Relaxed surfaces of Nb2ZrSiFe4 (R3m)

Miller indices refer to the conventional cell with roughly a = 9.7 Å, c = 11.8 Å. A slab's termination, or an adsorbate's site, needn't be the most stable one. Unless it was free, the lattice is the bulk crystal's, which may come from another functional.

A (02-21) slab (48 Fe, 24 Nb, 12 Si and 12 Zr atoms, net moment 0.9 μB), relaxed in PBEsol with the first 32 atoms held:
96
Lattice="9.7011 0 0 -4.8287 8.414 0 0 0 29.4406" pbc="T T F"
Nb 3.642 3.509 12.893
Nb -1.208 3.426 13.01
Nb -3.682 7.75 13.005
Nb 1.3 7.757 13.01
Fe 6.133 2.066 13.438
Fe 1.231 2.08 13.46
Fe -1.206 6.316 13.508
Fe 3.681 6.311 13.46
Zr 3.652 0.64 13.928
Zr 6.135 4.928 13.928
Nb 8.542 0.671 13.95
Zr 1.285 4.874 14.005
Fe 1.231 0.677 15.442
Fe 6.133 0.652 15.436
Si 0.018 2.769 15.436
Fe 7.36 2.77 15.436
Si 2.479 7.02 15.436
Fe 4.898 7.009 15.442
Fe 2.403 2.794 15.453
Nb 4.873 2.796 15.454
Fe -1.17 4.892 15.464
Fe 3.645 4.939 15.453
Si -2.371 6.991 15.477
Fe 0.047 6.994 15.464
Nb 8.493 0.7 16.861
Nb 3.642 0.617 16.978
Nb 1.169 4.941 16.973
Nb 6.15 4.948 16.978
Fe -1.17 3.502 17.428
Fe -3.547 7.671 17.406
Fe 1.253 7.686 17.428
Fe 3.645 3.507 17.476
Nb 9.64 0.036 7.186
Si -2.415 4.214 7.546
Si 0.016 8.411 7.546
Fe 0.023 4.154 7.647
Si 2.467 4.189 7.562
Fe 1.281 6.326 7.647
Fe 3.593 2.106 7.685
Fe -1.221 2.151 7.742
Fe 4.834 4.249 7.685
Fe -3.625 6.341 7.7
Fe -2.432 8.401 7.7
Fe 2.4 8.402 7.742
Nb -1.162 6.291 8.742
Nb 5.984 2.153 8.816
Nb 1.254 2.105 8.9
Nb 3.671 6.278 8.9
Fe 3.672 0.704 9.54
Fe 8.558 0.662 9.543
Fe 1.298 4.866 9.484
Fe 6.089 4.878 9.54
Zr -1.218 3.434 9.992
Nb 3.69 3.481 10.019
Zr -3.587 7.695 10
Zr 1.288 7.762 9.992
Fe 0.025 1.394 11.504
Si 2.436 1.424 11.461
Fe 4.877 1.412 11.479
Si 7.308 1.386 11.501
Fe 1.265 3.465 11.459
Fe 6.075 3.482 11.479
Fe -2.458 5.617 11.488
Nb -0.005 5.621 11.478
Fe 2.496 5.592 11.459
Si 4.849 5.593 11.461
Fe -1.223 7.75 11.488
Fe 3.676 7.699 11.504
Zr 1.274 2.108 17.876
Nb -1.134 6.274 17.902
Zr 3.678 6.26 17.876
Zr 6.141 2.062 17.953
Fe 3.673 2.081 19.411
Si -2.376 4.206 19.387
Fe 0.048 4.191 19.433
Si 2.453 4.197 19.379
Fe 4.896 4.193 19.411
Fe -3.528 6.256 19.413
Fe 1.261 6.287 19.433
Fe -2.309 8.36 19.413
Si 0.042 8.382 19.387
Fe -1.209 2.147 19.466
Nb -4.796 8.395 19.482
Fe 2.409 8.394 19.466
Nb -1.154 6.286 20.72
Nb 6.028 2.127 20.819
Nb 1.321 2.163 20.823
Nb 3.654 6.192 20.823
Fe 3.672 0.742 21.365
Fe 8.414 0.745 21.408
Fe 1.298 4.866 21.387
Fe 6.056 4.86 21.365
Nb 3.698 3.476 21.645
Zr -1.178 3.543 21.815
Zr 1.213 7.672 21.815
Zr -3.443 7.612 21.909

A (02-21) slab (48 Fe, 24 Nb, 12 Si and 12 Zr atoms, net moment 3.1 μB), relaxed in PBEsol with the first 44 atoms held:
96
Lattice="9.7011 0 0 -4.8287 8.414 0 0 0 30.7595" pbc="T T F"
Fe 1.231 2.08 11.923
Fe 6.133 2.066 11.901
Fe 3.681 6.311 11.923
Fe -1.206 6.316 11.971
Zr 3.652 0.64 12.391
Nb 8.542 0.671 12.413
Zr 6.135 4.928 12.391
Zr 1.285 4.874 12.468
Fe 1.231 0.677 13.905
Fe 6.133 0.652 13.899
Si 0.018 2.769 13.899
Fe 2.403 2.794 13.916
Nb 4.873 2.796 13.917
Fe 7.36 2.77 13.899
Fe -1.17 4.892 13.927
Fe 3.645 4.939 13.916
Si -2.371 6.991 13.94
Fe 0.047 6.994 13.927
Si 2.479 7.02 13.899
Fe 4.898 7.009 13.905
Nb 8.493 0.7 15.324
Nb 3.642 0.617 15.441
Nb 1.169 4.941 15.436
Nb 6.15 4.948 15.441
Fe -1.17 3.502 15.891
Fe 3.645 3.507 15.939
Fe -3.547 7.671 15.869
Fe 1.253 7.686 15.891
Zr 1.285 2.119 16.359
Zr 6.135 2.065 16.435
Zr 3.674 6.245 16.359
Nb -1.137 6.276 16.381
Fe -1.206 2.13 17.884
Fe 3.681 2.083 17.895
Si -2.371 4.211 17.866
Fe 0.047 4.2 17.873
Si 2.479 4.182 17.908
Fe 4.898 4.185 17.895
Fe -3.547 6.257 17.867
Fe 1.253 6.282 17.873
Nb -4.806 8.401 17.885
Fe -2.32 8.376 17.867
Si 0.039 8.375 17.866
Fe 2.425 8.4 17.884
Nb 6.008 2.139 7.729
Nb 1.233 2.013 7.752
Nb 3.74 6.342 7.752
Fe 1.554 4.718 7.94
Fe 8.549 0.667 7.978
Fe 3.659 0.986 7.985
Fe 5.839 4.749 7.985
Zr -1.269 3.447 8.366
Zr 1.251 7.799 8.366
Zr -3.357 7.562 8.461
Nb 3.663 3.496 8.619
Nb -0.045 5.644 9.8
Fe 0.021 1.367 9.938
Fe 1.246 3.471 9.939
Fe 2.482 5.606 9.939
Fe 3.697 7.715 9.938
Si 2.444 1.396 10.01
Fe 4.878 1.399 9.978
Si 7.327 1.375 9.971
Fe 6.087 3.486 9.978
Fe -2.471 5.576 9.97
Si 4.879 5.6 10.01
Fe -1.194 7.782 9.97
Nb -1.169 3.44 11.422
Nb 3.648 3.505 11.411
Nb 1.307 7.716 11.422
Nb -3.683 7.751 11.429
Nb -1.169 6.295 19.35
Nb 6.076 2.099 19.385
Nb 1.277 2.156 19.373
Nb 3.638 6.234 19.373
Fe 3.666 0.696 19.823
Fe 1.246 4.896 19.83
Fe 6.094 4.888 19.823
Fe 8.476 0.709 19.912
Nb 3.717 3.465 20.226
Zr -1.166 3.503 20.462
Zr -3.589 7.696 20.547
Zr 1.254 7.682 20.462
Fe 0.046 1.449 21.7
Fe 4.876 1.451 21.739
Fe 1.379 3.403 21.689
Fe 6.041 3.463 21.739
Fe 2.607 5.524 21.689
Fe -2.315 5.598 21.652
Fe -1.135 7.635 21.652
Fe 3.638 7.653 21.7
Si 2.502 1.374 21.831
Si 7.264 1.411 21.834
Si 4.926 5.56 21.831
Nb 0.274 5.459 22.185
Nb 3.471 3.608 22.895

A (10-11) slab (48 Fe, 24 Nb, 12 Si and 12 Zr atoms), relaxed in PBEsol with the first 36 atoms held:
96
Lattice="9.7011 0 0 0 9.7229 0 0 0 27.8762" pbc="T T F"
Fe 1.304 1.224 11.749
Fe 6.155 3.637 11.749
Fe 6.155 6.086 11.749
Fe 1.304 8.499 11.749
Fe 6.104 1.214 11.773
Fe 1.253 3.647 11.773
Fe 1.253 6.076 11.773
Fe 6.104 8.509 11.773
Nb 3.664 2.359 12.611
Nb 8.515 2.502 12.611
Nb 8.515 7.221 12.611
Nb 3.664 7.364 12.611
Nb 0.045 0 13.509
Fe 2.531 0 13.478
Si 4.89 0 13.477
Fe 7.276 0 13.507
Si 0.039 4.861 13.477
Fe 2.425 4.861 13.507
Nb 4.895 4.861 13.509
Fe 7.382 4.861 13.478
Zr 6.157 2.384 14.367
Zr 1.307 2.478 14.367
Zr 1.307 7.245 14.367
Zr 6.157 7.339 14.367
Fe 3.703 1.203 15.225
Fe 8.553 3.658 15.225
Fe 8.553 6.065 15.225
Fe 3.703 8.52 15.225
Fe 8.517 1.239 15.257
Fe 3.667 3.623 15.257
Fe 3.667 6.1 15.257
Fe 8.517 8.484 15.257
Nb 1.321 0 16.146
Nb 6.041 0 16.137
Nb 1.191 4.861 16.137
Nb 6.172 4.861 16.146
Zr 1.261 2.424 7.641
Zr 6.112 2.437 7.641
Zr 1.261 7.299 7.641
Zr 6.112 7.286 7.641
Fe 3.649 1.154 8.45
Fe 8.503 1.171 8.437
Fe 3.652 3.69 8.437
Fe 8.5 3.708 8.45
Fe 3.652 6.033 8.437
Fe 8.5 6.015 8.45
Fe 3.649 8.569 8.45
Fe 8.503 8.552 8.437
Nb 1.301 0 9.297
Nb 6.078 0 9.285
Nb 1.227 4.861 9.285
Nb 6.152 4.861 9.297
Fe 0.054 2.443 10.037
Fe 4.904 2.418 10.037
Fe 0.054 7.28 10.037
Fe 4.904 7.305 10.037
Si 2.481 2.42 10.097
Si 7.331 2.441 10.097
Si 2.481 7.303 10.097
Si 7.331 7.282 10.097
Nb 3.723 0 10.934
Zr 8.527 0 10.889
Zr 3.676 4.861 10.889
Nb 8.574 4.861 10.934
Fe 0.069 2.445 16.929
Si 2.496 2.398 16.938
Fe 4.919 2.416 16.929
Si 7.347 2.464 16.938
Fe 0.069 7.278 16.929
Si 2.496 7.325 16.938
Fe 4.919 7.307 16.929
Si 7.347 7.259 16.938
Nb 3.714 0 17.742
Nb 8.565 4.861 17.742
Zr 8.58 0 17.792
Zr 3.729 4.861 17.792
Fe 1.27 1.246 18.661
Fe 6.141 1.258 18.652
Fe 1.291 3.604 18.652
Fe 6.12 3.615 18.661
Fe 1.291 6.119 18.652
Fe 6.12 6.107 18.661
Fe 1.27 8.477 18.661
Fe 6.141 8.465 18.652
Nb 3.622 2.328 19.401
Nb 8.473 2.533 19.401
Nb 8.473 7.19 19.401
Nb 3.622 7.395 19.401
Fe 2.749 0 20.097
Fe 7.463 0 20.145
Fe 2.612 4.861 20.145
Fe 7.599 4.861 20.097
Si 4.991 0 20.236
Si 0.141 4.861 20.236
Nb 0.326 0 20.442
Nb 5.177 4.861 20.442

A (0001) slab (48 Fe, 24 Nb, 12 Si and 12 Zr atoms, net moment 2.1 μB), relaxed in PBEsol with the first 32 atoms held:
96
Lattice="9.7229 0 0 -4.8615 8.4203 0 0 0 29.4244" pbc="T T F"
Nb 0 0 11.999
Si 4.861 0.029 11.984
Si 2.456 4.196 11.984
Si 7.267 4.196 11.984
Nb 2.502 1.445 12.483
Nb 7.221 1.445 12.483
Nb 4.861 5.531 12.483
Nb 0 5.614 12.585
Fe 4.861 1.393 13.909
Fe 3.637 3.514 13.909
Fe 6.086 3.514 13.909
Fe 0 1.431 14.012
Fe -1.214 3.523 13.965
Fe 1.214 3.523 13.965
Fe -2.417 5.607 13.965
Fe 2.417 5.607 13.965
Fe -3.623 7.705 14.012
Fe -1.203 7.71 13.965
Fe 1.203 7.71 13.965
Fe 3.623 7.705 14.012
Zr 2.384 1.376 15.422
Zr 7.339 1.376 15.422
Nb 0 5.614 15.412
Zr 4.861 5.668 15.422
Si 0 2.836 15.94
Si -2.405 7.002 15.94
Si 2.405 7.002 15.94
Nb 4.861 2.807 15.955
Nb -2.359 4.252 16.439
Nb 2.359 4.252 16.439
Nb 0 8.338 16.439
Nb 0 0 16.541
Zr 4.861 0.1 7.583
Zr 2.517 4.16 7.583
Zr 7.206 4.16 7.583
Nb 0 5.614 7.828
Nb 0 0 7.885
Si 2.387 1.378 7.988
Si 7.336 1.378 7.988
Si 4.861 5.664 7.988
Nb 0 2.782 8.643
Nb -2.452 7.029 8.643
Nb 2.452 7.029 8.643
Nb 4.861 2.807 8.759
Fe 1.25 0.722 9.988
Fe 3.642 0.703 10.014
Fe 6.081 0.703 10.014
Fe 8.472 0.722 9.988
Fe 2.43 2.803 10.014
Fe 7.293 2.803 10.014
Fe -1.216 4.911 9.982
Fe 1.216 4.911 9.982
Fe 3.649 4.914 10.014
Fe 6.073 4.914 10.014
Fe 0 7.018 9.982
Fe 4.861 6.976 9.988
Nb 4.861 2.807 11.483
Zr 0 2.863 11.489
Zr -2.382 6.989 11.489
Zr 2.382 6.989 11.489
Fe -1.194 2.105 17.912
Fe 1.194 2.105 17.912
Fe 3.626 2.094 17.949
Fe 6.097 2.094 17.949
Fe 0 4.19 17.875
Fe 4.861 4.233 17.949
Fe -3.636 6.334 17.912
Fe -1.233 6.325 17.875
Fe 1.233 6.325 17.875
Fe 3.636 6.334 17.912
Fe -2.442 8.402 17.912
Fe 2.442 8.402 17.912
Nb 0 0 19.353
Zr 4.861 0.045 19.368
Zr 2.47 4.188 19.368
Zr 7.253 4.188 19.368
Si 2.39 1.38 19.823
Si 7.333 1.38 19.823
Si 4.861 5.661 19.823
Nb 0 5.614 19.936
Nb 0 2.711 20.544
Nb 4.861 2.807 20.538
Nb -2.514 7.065 20.544
Nb 2.514 7.065 20.544
Fe 1.183 0.683 21.681
Fe 3.658 0.705 21.69
Fe 6.064 0.705 21.69
Fe 8.54 0.683 21.681
Fe 2.44 2.816 21.69
Fe 7.283 2.816 21.69
Fe 3.643 4.899 21.69
Fe 6.08 4.899 21.69
Fe 4.861 7.054 21.681
Fe -1.31 4.857 21.871
Fe 1.31 4.857 21.871
Fe 0 7.126 21.871
